Relaxed structures from a DFT study of interstitial H in amorphous In-Ga-Zn oxide (In:Ga:Zn = 1:3:2)

They can include metastable forms and reference structures, such as a clean host or a free molecule. Learned potentials proposed many of the starting structures, and made any amorphous part.

A periodic cell (Ga36HIn12O96Zn24, charge +1), relaxed in r2SCAN:
169
Lattice="12.9295 0 0 0 12.9295 0 0 0 12.9295" pbc="T T T"
Ga 4.034 6.626 0.079
O 1.762 11.446 0.104
Ga 1.054 7.7 0.189
O 6.79 1.885 0.429
O 2.101 2.042 0.537
Ga 3.901 1.963 0.634
O 5.528 7.567 0.624
O 4.655 10.452 0.764
O 4.266 0.165 0.931
In 8.294 3.405 0.91
O 6.274 4.951 1.028
O 0.377 6.208 0.973
Ga 7.225 6.607 1.079
In 11.232 6.076 1.341
O 3.293 5.61 1.417
Ga 11.018 9.727 1.374
O 10.325 12.583 1.639
O 0.295 0.604 1.714
O 1.51 8.749 1.663
Ga 1.325 10.608 1.701
O 7.261 12.154 1.687
O 8.918 5.151 1.862
O 12.409 10.798 2.01
Ga 6.843 1.018 2.058
O 4.416 2.949 2.121
Ga 4.772 4.744 2.109
O 10.781 7.976 2.067
O 9.319 9.991 2.119
Ga 1.341 2.01 2.224
Zn 1.469 5.213 2.224
In 4.971 11.652 2.506
Ga 8.912 11.711 2.451
O 8.311 2.016 2.563
O 7.445 7.646 2.581
Ga 11.916 12.678 2.629
O 0.667 3.573 2.775
O 2.664 11.373 2.787
Ga 9.117 8.321 3.083
O 11.32 5.168 3.2
Ga 2.193 8.04 3.28
O 5.638 0.649 3.433
Zn 5.664 7.586 3.523
O 3.96 8.41 3.467
O 5.219 5.627 3.611
O 2.324 1.333 3.699
O 11.23 1.3 3.709
Ga 9.358 5.002 3.658
Zn 4.113 1.993 3.814
Zn 11.946 3.352 3.805
O 1.571 6.401 3.865
Ga 9.383 1.512 4.021
Ga 1.87 12.493 4.018
O 9.117 12.437 4.115
O 9.53 6.789 4.29
O 5.471 10.699 4.253
O 0.024 12.399 4.271
O 1.615 9.359 4.433
O 9.861 3.425 4.527
Zn 11.538 6.503 4.605
O 8.954 9.383 4.663
In 3.631 9.937 4.971
Zn 7.008 9.849 5.105
In 5.819 4.561 5.209
O 7.876 4.898 5.152
Zn 6.288 1.117 5.308
O 6.462 7.955 5.316
Ga 12.134 0.753 5.428
O 8.127 1.653 5.435
O 5.015 2.692 5.356
O 2.788 11.903 5.517
O 12.451 2.658 5.636
Ga 1.477 5.817 5.621
Zn 8.025 6.863 5.592
O 12.611 5.335 5.822
O 11.657 8.046 5.819
Zn 0.422 9.03 5.805
Ga 9.439 11.751 5.821
Ga 8.54 3.334 6.086
Ga 9.993 8.845 6.093
O 2.393 4.345 6.174
O 10.618 0.185 6.33
O 7.716 11.233 6.32
O 3.841 8.913 6.743
O 0.611 0.566 6.76
In 1.359 2.574 6.757
O 1.244 7.286 6.849
Zn 5.195 7.58 6.8
O 10.442 10.479 6.768
Ga 11.637 3.93 6.855
O 5.142 5.561 6.856
Ga 1.578 11.927 6.913
O 8.981 7.699 7.106
O 0.517 10.452 7.116
O 5.916 0.537 7.155
O 9.98 3.027 7.277
Zn 3.932 3.992 7.337
O 10.713 5.434 7.513
O 7.304 3.546 7.558
In 12.255 6.764 7.615
Zn 4.041 0.513 7.728
Zn 9.92 1.192 7.812
Ga 7.006 12.051 7.766
O 3.086 2.221 7.865
Zn 2.51 8.318 7.963
O 0.028 3.467 8.167
O 2.753 12.099 8.306
Zn 6.359 5.181 8.433
O 6.218 7.646 8.429
In 11.818 10.657 8.38
Zn 6.522 2.013 8.489
Zn 9.359 4.529 8.525
O 8.453 12.905 8.532
Ga 8.056 7.608 8.68
O 11.768 8.496 8.876
O 5.931 11.121 8.937
H 10.816 8.397 9.095
O 4.796 4.175 9.165
O 8.056 5.821 9.277
O 3.25 7.038 9.386
O 4.798 0.958 9.59
O 10.713 0.95 9.572
Zn 6.127 9.247 9.564
O 2.198 9.47 9.589
O 12.795 6.033 9.652
Ga 0.439 4.282 9.778
O 8.073 9.022 9.828
Ga 2.03 11.315 9.829
O 0.195 11.615 9.849
O 10.46 10.944 9.923
Ga 3.656 5.385 9.999
Ga 9.488 12.493 10.028
In 3.198 2.26 10.12
O 2.246 4.167 10.111
In 12.661 0.953 10.222
Ga 5.043 12.135 10.16
O 7.189 1.931 10.279
O 9.976 3.967 10.285
O 10.191 7.415 10.608
Ga 3.246 8.412 10.641
O 1.722 0.911 10.73
Ga 12.007 7.335 10.697
Zn 8.772 2.592 10.94
O 12.665 3.066 11
O 3.493 11.577 10.971
O 4.922 9.052 11.07
In 9.037 5.736 11.253
Zn 11.792 11.095 11.452
O 4.545 5.571 11.598
Ga 6.134 1.403 11.653
Ga 11.134 3.642 11.743
In 9.035 8.949 11.671
O 5.949 12.512 11.712
O 8.934 12.781 11.74
O 4.61 2.539 11.908
O 7.772 4.152 11.917
O 12.887 8.353 11.852
O 12.105 0.028 12.049
Zn 5.869 4.292 12.034
O 2.715 7.67 12.265
O 10.92 5.338 12.395
O 7.374 9.898 12.547
O 10.68 9.94 12.529
O 8.303 7.118 12.623
Zn 7.528 11.787 12.61
O 9.983 2.493 12.674
Zn 1.029 0.406 12.775
Ga 5.697 9.234 12.76
Ga 3.586 11.687 12.815
Zn 10.407 0.548 12.867

A periodic cell (Ga36HIn12O96Zn24, charge +1), relaxed in HSE06:
169
Lattice="12.9295 0 0 0 12.9295 0 0 0 12.9295" pbc="T T T"
Ga 4.056 6.625 0.083
O 1.776 11.448 0.113
Ga 1.087 7.72 0.166
O 6.782 1.884 0.437
O 2.096 2.032 0.545
Ga 3.89 1.956 0.634
O 5.536 7.567 0.635
O 4.673 10.462 0.764
O 4.264 0.161 0.928
In 8.309 3.377 0.909
O 0.398 6.228 0.938
O 6.211 4.964 1.008
Ga 7.245 6.559 1.11
In 11.289 6.113 1.337
O 3.285 5.623 1.415
Ga 11.018 9.737 1.38
O 10.334 12.572 1.648
O 0.277 0.622 1.714
O 1.514 8.752 1.657
Ga 1.328 10.607 1.7
O 7.278 12.15 1.684
O 8.772 5.131 1.898
O 12.416 10.796 2.009
Ga 6.847 1.002 2.054
O 4.386 2.955 2.114
Ga 4.748 4.745 2.111
O 10.775 7.981 2.059
O 9.334 9.998 2.139
Ga 1.334 2.014 2.224
Zn 1.469 5.215 2.206
In 4.953 11.651 2.508
Ga 8.917 11.715 2.459
O 8.32 1.991 2.551
O 7.445 7.655 2.575
Ga 11.918 12.683 2.632
O 0.653 3.578 2.758
O 2.658 11.38 2.784
Ga 9.108 8.325 3.083
O 11.275 5.172 3.162
Ga 2.191 8.041 3.275
O 5.64 0.64 3.422
Zn 5.659 7.586 3.517
O 3.95 8.409 3.469
Ga 9.322 5.003 3.648
O 5.218 5.621 3.606
O 2.323 1.33 3.687
O 11.225 1.305 3.716
Zn 4.118 1.989 3.799
Zn 11.931 3.362 3.796
O 1.568 6.403 3.855
Ga 9.382 1.517 4.019
Ga 1.868 12.497 4.015
O 9.121 12.438 4.122
O 5.448 10.697 4.246
O 9.517 6.784 4.282
O 0.024 12.411 4.263
O 1.611 9.35 4.43
O 9.847 3.437 4.513
Zn 11.5 6.495 4.604
O 8.947 9.372 4.669
In 3.622 9.924 4.97
Zn 7.001 9.863 5.106
In 5.818 4.57 5.198
O 7.866 4.898 5.173
Zn 6.292 1.131 5.309
O 5.032 2.704 5.329
O 6.46 7.963 5.309
Ga 12.138 0.765 5.42
O 8.132 1.665 5.43
O 2.776 11.885 5.506
O 12.456 2.667 5.634
Ga 1.456 5.818 5.606
Zn 8.024 6.877 5.593
O 12.59 5.34 5.797
O 11.646 8.047 5.825
Zn 0.409 9.039 5.798
Ga 9.445 11.76 5.826
Ga 8.545 3.339 6.088
Ga 9.987 8.852 6.098
O 2.374 4.356 6.175
O 10.633 0.185 6.329
O 7.723 11.245 6.325
O 0.632 0.582 6.731
O 3.827 8.887 6.722
In 1.355 2.586 6.764
O 1.226 7.277 6.844
Zn 5.215 7.586 6.804
O 10.444 10.483 6.765
Ga 11.642 3.936 6.85
O 5.165 5.554 6.851
Ga 1.578 11.935 6.904
O 8.982 7.704 7.113
O 0.504 10.471 7.104
O 5.922 0.544 7.163
O 9.993 3.035 7.266
Zn 3.914 4.022 7.342
O 10.729 5.434 7.525
O 7.34 3.539 7.584
In 12.251 6.765 7.606
Zn 4.039 0.529 7.738
Zn 9.947 1.199 7.81
Ga 7.016 12.064 7.77
O 3.078 2.235 7.863
Zn 2.519 8.285 7.961
O 0.036 3.494 8.156
O 2.752 12.099 8.295
Zn 6.371 5.155 8.433
O 6.235 7.684 8.428
In 11.825 10.667 8.37
Zn 6.543 2.004 8.496
Zn 9.372 4.531 8.538
O 8.465 12.917 8.531
Ga 8.059 7.602 8.687
O 11.752 8.495 8.878
O 5.955 11.141 8.954
H 10.802 8.414 9.084
O 4.784 4.189 9.159
O 8.062 5.824 9.292
O 3.258 7.03 9.393
O 10.744 0.932 9.56
O 4.778 0.958 9.595
O 12.805 6.047 9.643
Zn 6.172 9.268 9.59
O 2.227 9.458 9.581
Ga 0.434 4.29 9.779
Ga 2.042 11.293 9.81
O 0.214 11.606 9.837
O 8.114 8.996 9.852
O 10.484 10.953 9.9
Ga 3.649 5.38 10.013
Ga 9.505 12.492 10.016
In 3.188 2.261 10.116
O 2.24 4.164 10.112
In 12.666 0.941 10.24
Ga 5.04 12.142 10.164
O 7.175 1.926 10.296
O 9.965 3.969 10.306
Ga 3.278 8.409 10.636
O 1.712 0.94 10.727
O 10.225 7.39 10.671
Ga 12.038 7.385 10.656
Zn 8.746 2.607 10.96
O 12.644 3.077 10.988
O 3.489 11.579 10.967
O 4.941 9.059 11.077
In 9.042 5.727 11.276
Zn 11.794 11.075 11.441
O 4.538 5.567 11.6
Ga 6.12 1.4 11.666
In 9.035 8.909 11.707
O 5.944 12.514 11.712
O 8.946 12.747 11.725
Ga 11.12 3.621 11.759
O 0.001 8.371 11.823
O 4.599 2.528 11.911
O 7.769 4.151 11.943
O 12.108 0.007 12.045
Zn 5.857 4.284 12.053
O 2.746 7.679 12.262
O 10.844 5.26 12.493
O 7.381 9.885 12.544
O 10.683 9.916 12.532
O 8.292 7.095 12.635
Zn 7.524 11.775 12.6
O 9.969 2.46 12.671
Zn 1.027 0.397 12.788
Ga 5.708 9.224 12.775
Ga 3.595 11.682 12.811
Zn 10.404 0.518 12.864

A periodic cell (Ga36HIn12O96Zn24, charge +1), relaxed in r2SCAN:
169
Lattice="12.9295 0 0 0 12.9295 0 0 0 12.9295" pbc="T T T"
Ga 4.054 6.604 0.058
O 1.762 11.461 0.133
Ga 1.088 7.756 0.16
O 6.776 1.874 0.455
O 2.088 2.051 0.555
O 5.535 7.543 0.643
Ga 3.886 1.963 0.656
O 4.631 10.452 0.796
In 8.311 3.368 0.9
O 0.388 6.245 0.898
O 4.253 0.168 0.957
O 6.208 4.947 0.995
Ga 7.257 6.537 1.125
In 11.276 6.125 1.322
O 3.271 5.598 1.383
Ga 11.024 9.748 1.427
O 0.279 0.62 1.73
O 1.518 8.767 1.66
Ga 1.33 10.624 1.73
O 7.24 12.156 1.723
O 10.317 12.564 1.658
O 8.748 5.147 1.898
O 12.415 10.811 2.046
Ga 6.825 1.023 2.091
O 4.393 2.95 2.148
Ga 4.74 4.745 2.104
O 10.787 7.99 2.099
O 9.303 9.99 2.129
Ga 1.321 2.029 2.238
Zn 1.454 5.225 2.175
In 4.948 11.663 2.534
Ga 8.896 11.71 2.478
O 8.314 2.001 2.571
O 7.434 7.667 2.573
Ga 11.906 12.692 2.65
O 0.632 3.601 2.752
O 2.66 11.399 2.821
Ga 9.101 8.326 3.102
O 11.263 5.171 3.154
Ga 2.184 8.043 3.279
O 5.616 0.669 3.465
Zn 5.651 7.615 3.5
O 3.946 8.428 3.466
O 5.2 5.65 3.591
O 11.215 1.306 3.718
O 2.298 1.365 3.727
Ga 9.316 4.998 3.651
Zn 11.922 3.368 3.806
O 1.557 6.395 3.826
Zn 4.091 2.016 3.851
Ga 9.373 1.505 4.04
Ga 1.859 12.52 4.047
O 9.108 12.431 4.141
O 9.5 6.781 4.285
O 5.453 10.709 4.277
O 0.015 12.415 4.29
O 1.594 9.369 4.417
O 9.847 3.434 4.526
Zn 11.506 6.499 4.585
O 8.934 9.379 4.68
In 3.602 9.95 4.979
Zn 6.988 9.849 5.123
In 5.802 4.597 5.188
O 7.858 4.89 5.181
Zn 6.27 1.131 5.332
O 6.433 7.952 5.314
Ga 12.122 0.763 5.447
O 8.108 1.662 5.44
O 5.001 2.725 5.396
O 2.776 11.926 5.544
O 12.449 2.665 5.629
Ga 1.463 5.803 5.586
Zn 7.998 6.867 5.578
O 12.588 5.331 5.783
O 11.636 8.051 5.785
Zn 0.407 9.036 5.799
Ga 9.438 11.746 5.852
Ga 8.545 3.33 6.099
O 2.395 4.339 6.147
Ga 9.982 8.845 6.11
O 10.595 0.205 6.332
O 7.71 11.223 6.341
O 3.811 8.912 6.737
O 0.592 0.578 6.783
In 1.355 2.576 6.754
O 1.25 7.271 6.791
Zn 5.165 7.584 6.807
O 10.429 10.47 6.799
Ga 11.646 3.942 6.856
O 5.176 5.559 6.881
Ga 1.547 11.932 6.933
O 8.955 7.683 7.097
O 0.498 10.458 7.102
O 5.907 0.528 7.17
O 10 3.019 7.273
Zn 3.947 3.952 7.298
O 10.723 5.436 7.532
O 7.356 3.512 7.619
In 12.252 6.792 7.596
Zn 4.022 0.489 7.729
Zn 9.939 1.19 7.846
Ga 7.013 12.055 7.782
O 3.079 2.203 7.856
Zn 2.473 8.299 7.947
O 0.034 3.477 8.166
O 2.737 12.085 8.322
Zn 6.376 5.09 8.439
O 6.181 7.749 8.431
In 11.817 10.505 8.431
Zn 6.509 1.984 8.515
Zn 9.364 4.512 8.524
O 8.468 12.893 8.546
Ga 7.983 7.594 8.631
O 11.973 8.455 8.851
O 5.981 11.128 8.995
O 4.79 4.131 9.149
O 8.053 5.828 9.288
O 3.264 7.019 9.358
O 4.785 0.945 9.592
O 10.689 0.962 9.626
Zn 6.198 9.279 9.645
O 2.216 9.44 9.585
O 12.861 6.036 9.653
Ga 0.441 4.282 9.787
H 10.149 7.842 9.841
Ga 2.024 11.278 9.836
O 8.153 8.889 9.914
O 0.194 11.578 9.867
Ga 3.655 5.362 9.971
O 10.465 10.916 9.965
Ga 9.496 12.461 10.045
In 3.186 2.244 10.117
O 2.25 4.147 10.119
In 12.653 0.919 10.238
Ga 5.031 12.132 10.179
O 7.181 1.897 10.302
O 9.958 3.973 10.295
Ga 12.287 7.587 10.47
Ga 3.293 8.39 10.615
O 10.355 7.418 10.692
O 1.711 0.909 10.752
Zn 8.78 2.551 10.929
O 12.649 3.064 11.003
O 3.483 11.557 10.983
O 4.944 9.049 11.096
In 9 5.701 11.272
Zn 11.827 11.047 11.471
O 4.561 5.574 11.558
Ga 6.12 1.399 11.682
O 5.908 12.512 11.748
Ga 11.119 3.623 11.753
O 0.032 8.502 11.834
In 9.003 8.975 11.811
O 8.919 12.739 11.755
O 4.595 2.529 11.923
O 7.749 4.118 11.921
Zn 5.844 4.267 12.036
O 12.105 12.923 12.067
O 2.744 7.665 12.244
O 10.765 5.248 12.501
O 8.331 7.103 12.647
O 7.327 9.917 12.581
O 10.686 9.922 12.576
Zn 7.49 11.809 12.648
O 9.968 2.443 12.659
Zn 1.022 0.41 12.794
Ga 5.664 9.219 12.812
Ga 3.584 11.693 12.827
Zn 10.401 0.502 12.871

A periodic cell (Ga36HIn12O96Zn24, charge +1), relaxed in HSE06:
169
Lattice="12.9295 0 0 0 12.9295 0 0 0 12.9295" pbc="T T T"
Ga 4.066 6.607 0.07
O 1.767 11.462 0.139
Ga 1.108 7.753 0.157
O 6.772 1.875 0.456
O 2.084 2.038 0.561
O 5.535 7.56 0.64
Ga 3.877 1.959 0.655
O 4.641 10.466 0.793
In 8.321 3.346 0.907
O 0.401 6.245 0.893
O 4.253 0.166 0.95
O 6.162 4.977 0.989
Ga 7.248 6.527 1.131
In 11.311 6.138 1.317
O 3.269 5.616 1.396
Ga 11.022 9.748 1.419
O 0.259 0.634 1.724
O 1.519 8.762 1.661
Ga 1.328 10.616 1.726
O 7.261 12.152 1.712
O 10.325 12.559 1.662
O 8.679 5.115 1.915
O 12.416 10.803 2.037
Ga 6.831 1.004 2.08
O 4.375 2.957 2.135
Ga 4.724 4.749 2.114
O 10.773 7.986 2.071
O 9.317 9.993 2.143
Ga 1.316 2.023 2.238
Zn 1.456 5.221 2.181
In 4.927 11.661 2.534
Ga 8.904 11.712 2.481
O 8.32 1.976 2.559
O 7.436 7.664 2.567
Ga 11.908 12.692 2.65
O 0.632 3.594 2.751
O 2.651 11.399 2.811
O 11.244 5.174 3.13
Ga 9.098 8.324 3.094
Ga 2.184 8.041 3.281
O 5.621 0.653 3.447
Zn 5.647 7.601 3.509
O 3.941 8.422 3.472
Ga 9.304 4.997 3.638
O 5.204 5.633 3.602
O 2.305 1.347 3.708
O 11.214 1.305 3.724
Zn 4.1 2.005 3.827
Zn 11.918 3.374 3.804
O 1.561 6.396 3.832
Ga 9.376 1.504 4.034
Ga 1.858 12.512 4.045
O 9.115 12.426 4.144
O 9.497 6.774 4.272
O 5.434 10.705 4.266
O 0.015 12.419 4.278
O 1.597 9.358 4.421
O 9.838 3.438 4.508
Zn 11.484 6.493 4.59
O 8.931 9.362 4.679
In 3.601 9.933 4.982
Zn 6.987 9.862 5.12
In 5.808 4.588 5.192
O 7.855 4.889 5.186
Zn 6.277 1.139 5.329
O 6.438 7.959 5.309
Ga 12.128 0.77 5.437
O 8.117 1.67 5.433
O 5.019 2.722 5.36
O 2.765 11.899 5.533
O 12.453 2.67 5.634
Ga 1.446 5.805 5.586
Zn 8.003 6.875 5.571
O 12.575 5.333 5.772
O 11.629 8.052 5.791
Zn 0.397 9.046 5.798
Ga 9.447 11.752 5.854
Ga 8.552 3.335 6.09
Ga 9.979 8.848 6.112
O 2.376 4.346 6.158
O 10.61 0.203 6.328
O 7.72 11.233 6.345
O 0.619 0.588 6.746
O 3.804 8.889 6.724
In 1.352 2.583 6.763
O 1.236 7.264 6.797
Zn 5.188 7.588 6.809
O 10.43 10.47 6.795
Ga 11.658 3.951 6.86
O 5.189 5.553 6.872
Ga 1.549 11.933 6.926
O 8.956 7.684 7.098
O 0.483 10.474 7.096
O 5.913 0.53 7.176
O 10.008 3.037 7.261
Zn 3.921 3.994 7.32
O 7.374 3.509 7.617
O 10.751 5.439 7.557
In 12.251 6.806 7.602
Zn 4.023 0.507 7.742
Zn 9.958 1.202 7.83
Ga 7.021 12.062 7.784
O 3.073 2.219 7.861
Zn 2.485 8.273 7.951
O 0.044 3.487 8.163
O 2.734 12.088 8.314
Zn 6.382 5.074 8.436
O 6.203 7.773 8.428
In 11.82 10.499 8.428
Zn 6.546 1.972 8.511
Zn 9.381 4.518 8.534
O 8.467 12.919 8.545
Ga 7.995 7.589 8.637
O 11.968 8.455 8.861
O 5.997 11.143 9.006
O 4.779 4.157 9.15
O 8.059 5.829 9.296
O 3.268 7.014 9.375
O 4.767 0.944 9.602
O 10.718 0.954 9.6
O 2.235 9.435 9.584
O 12.872 6.039 9.655
Zn 6.227 9.29 9.655
Ga 0.442 4.284 9.789
Ga 2.029 11.265 9.822
H 10.143 7.832 9.875
O 8.178 8.868 9.93
O 10.475 10.938 9.939
O 0.205 11.573 9.859
Ga 3.648 5.362 9.995
Ga 9.508 12.478 10.029
In 3.175 2.243 10.114
O 2.248 4.142 10.125
In 12.653 0.913 10.247
Ga 5.026 12.134 10.182
O 7.163 1.915 10.315
O 9.938 3.977 10.316
Ga 12.286 7.579 10.473
Ga 3.308 8.391 10.618
O 1.695 0.936 10.745
O 10.363 7.399 10.712
Zn 8.755 2.566 10.962
O 12.628 3.077 10.995
O 3.477 11.565 10.981
O 4.952 9.059 11.094
In 8.99 5.694 11.286
Zn 11.81 11.047 11.456
O 4.551 5.571 11.573
Ga 6.105 1.4 11.685
O 5.91 12.517 11.742
O 8.93 12.742 11.736
Ga 11.109 3.629 11.761
O 0.038 8.477 11.838
In 8.993 8.951 11.834
O 4.585 2.523 11.926
O 7.744 4.125 11.953
Zn 5.83 4.258 12.06
O 12.1 12.918 12.058
O 2.761 7.671 12.249
O 10.743 5.234 12.536
O 8.319 7.091 12.649
O 7.329 9.918 12.567
O 10.674 9.908 12.569
Zn 7.496 11.811 12.633
O 9.966 2.443 12.665
Zn 1.013 0.404 12.801
Ga 5.666 9.227 12.811
Ga 3.582 11.692 12.825
Zn 10.399 0.498 12.873

A periodic cell (Ga36HIn12O96Zn24, charge -1), relaxed in r2SCAN:
169
Lattice="12.9295 0 0 0 12.9295 0 0 0 12.9295" pbc="T T T"
Ga 1.049 7.844 0.05
O 1.78 11.436 0.131
O 6.81 1.854 0.47
O 2.091 2.034 0.54
O 5.476 7.543 0.639
Ga 3.892 1.956 0.66
In 8.373 3.339 0.848
O 0.356 6.298 0.762
O 4.674 10.452 0.793
O 6.092 4.968 0.899
O 4.247 0.159 0.965
Ga 7.189 6.501 1.132
O 3.225 5.614 1.349
In 11.281 6.151 1.29
Ga 11.006 9.756 1.456
O 1.464 8.775 1.621
O 0.268 0.627 1.719
Ga 1.317 10.628 1.732
O 7.253 12.14 1.73
O 10.311 12.555 1.676
O 8.566 5.086 1.961
Ga 6.864 1.015 2.103
O 4.354 2.958 2.144
Ga 4.697 4.755 2.074
Zn 1.407 5.251 2.071
O 10.764 7.983 2.107
O 12.409 10.818 2.068
Ga 1.309 2.045 2.215
O 9.306 9.993 2.193
In 4.975 11.666 2.526
Ga 8.897 11.715 2.516
O 8.351 1.991 2.575
O 7.393 7.665 2.569
O 0.589 3.623 2.677
Ga 11.899 12.706 2.654
O 2.657 11.395 2.806
O 11.21 5.18 3.123
Ga 9.057 8.314 3.113
Ga 2.145 8.043 3.228
O 5.638 0.652 3.46
Zn 5.63 7.599 3.51
O 3.91 8.39 3.458
O 5.189 5.628 3.576
O 11.22 1.328 3.721
O 2.288 1.367 3.698
Ga 9.252 4.992 3.659
O 1.451 6.416 3.74
Zn 4.09 2.009 3.834
Zn 11.91 3.406 3.805
Ga 1.857 12.522 4.028
Ga 9.382 1.529 4.068
O 9.123 12.448 4.171
O 9.464 6.774 4.29
O 5.443 10.672 4.256
O 0.015 12.43 4.282
O 1.577 9.363 4.388
O 9.841 3.458 4.555
Zn 11.468 6.497 4.573
O 8.907 9.362 4.702
In 3.588 9.925 4.958
Zn 6.986 9.867 5.15
In 5.745 4.586 5.213
O 7.817 4.892 5.187
O 5.047 2.688 5.328
O 6.424 7.963 5.316
Ga 12.135 0.782 5.447
Zn 6.289 1.139 5.36
O 8.128 1.677 5.478
Ga 1.434 5.771 5.493
O 2.781 11.909 5.508
O 12.454 2.68 5.624
Zn 7.98 6.863 5.62
O 2.416 4.264 5.813
O 12.566 5.327 5.754
O 11.645 8.047 5.768
Zn 0.431 9.003 5.805
Ga 9.419 11.783 5.906
Ga 8.536 3.356 6.142
Ga 9.998 8.846 6.106
O 7.658 11.304 6.325
O 10.627 0.215 6.351
O 0.647 0.609 6.739
In 1.399 2.612 6.706
O 1.277 7.235 6.744
O 3.819 8.916 6.734
Zn 5.205 7.624 6.846
O 10.417 10.477 6.798
Ga 11.654 3.932 6.874
O 5.152 5.59 6.888
Ga 1.575 11.946 6.914
O 8.979 7.687 7.095
O 0.508 10.481 7.052
O 5.906 0.642 7.224
O 10.02 3.002 7.291
Zn 3.712 4.263 7.394
O 10.733 5.423 7.536
In 12.29 6.753 7.615
O 7.419 3.655 7.676
Zn 4.027 0.622 7.76
Ga 6.994 12.16 7.798
Zn 9.932 1.188 7.875
O 3.083 2.34 7.91
Zn 2.516 8.221 7.963
O 0.112 3.545 8.145
H 2.705 5.189 8.301
O 2.758 12.164 8.296
O 6.307 7.671 8.432
In 11.848 10.47 8.405
Zn 9.346 4.528 8.54
Zn 6.387 5.306 8.483
O 8.573 12.774 8.504
Zn 6.239 2.376 8.667
Ga 8.158 7.641 8.718
O 12.011 8.434 8.802
O 5.972 11.157 8.971
O 5.024 4.075 9.29
O 8.131 5.883 9.356
O 3.412 7.131 9.388
O 2.278 9.502 9.541
O 10.697 0.907 9.644
O 4.728 0.969 9.645
Zn 6.219 9.273 9.603
O 12.843 6.03 9.707
Ga 0.477 4.28 9.827
Ga 3.588 5.332 9.828
Ga 2.061 11.325 9.806
O 0.229 11.581 9.81
O 8.153 9.015 9.903
O 10.554 10.847 9.978
Ga 9.539 12.358 10.035
In 3.141 2.24 10.22
Ga 5.05 12.149 10.185
In 12.649 0.835 10.256
O 7.18 1.792 10.267
O 9.983 3.941 10.299
O 2.232 4.111 10.417
Ga 12.083 7.593 10.467
Ga 3.336 8.479 10.622
O 1.705 0.839 10.785
Zn 8.749 2.546 10.855
O 12.637 2.999 10.977
O 10.345 7.335 10.953
O 3.499 11.57 10.985
O 4.996 9.131 11.093
In 9.069 5.689 11.326
O 4.492 5.599 11.467
Zn 11.941 10.883 11.471
Ga 6.149 1.389 11.708
O 0.041 8.627 11.694
O 8.92 12.618 11.725
Ga 11.101 3.495 11.756
In 9.078 8.877 11.77
O 5.923 12.495 11.766
O 4.615 2.505 11.946
O 7.737 4.085 11.885
Zn 5.827 4.325 11.893
O 12.127 12.806 12.074
O 2.747 7.75 12.237
O 9.923 2.291 12.589
O 7.404 9.838 12.635
O 10.674 9.944 12.622
Zn 7.499 11.726 12.64
O 10.611 4.949 12.743
O 8.26 7.052 12.678
Zn 1.026 0.376 12.795
Zn 10.397 0.365 12.826
Ga 5.715 9.2 12.815
Ga 3.607 11.676 12.828
Ga 4.022 6.59 12.923
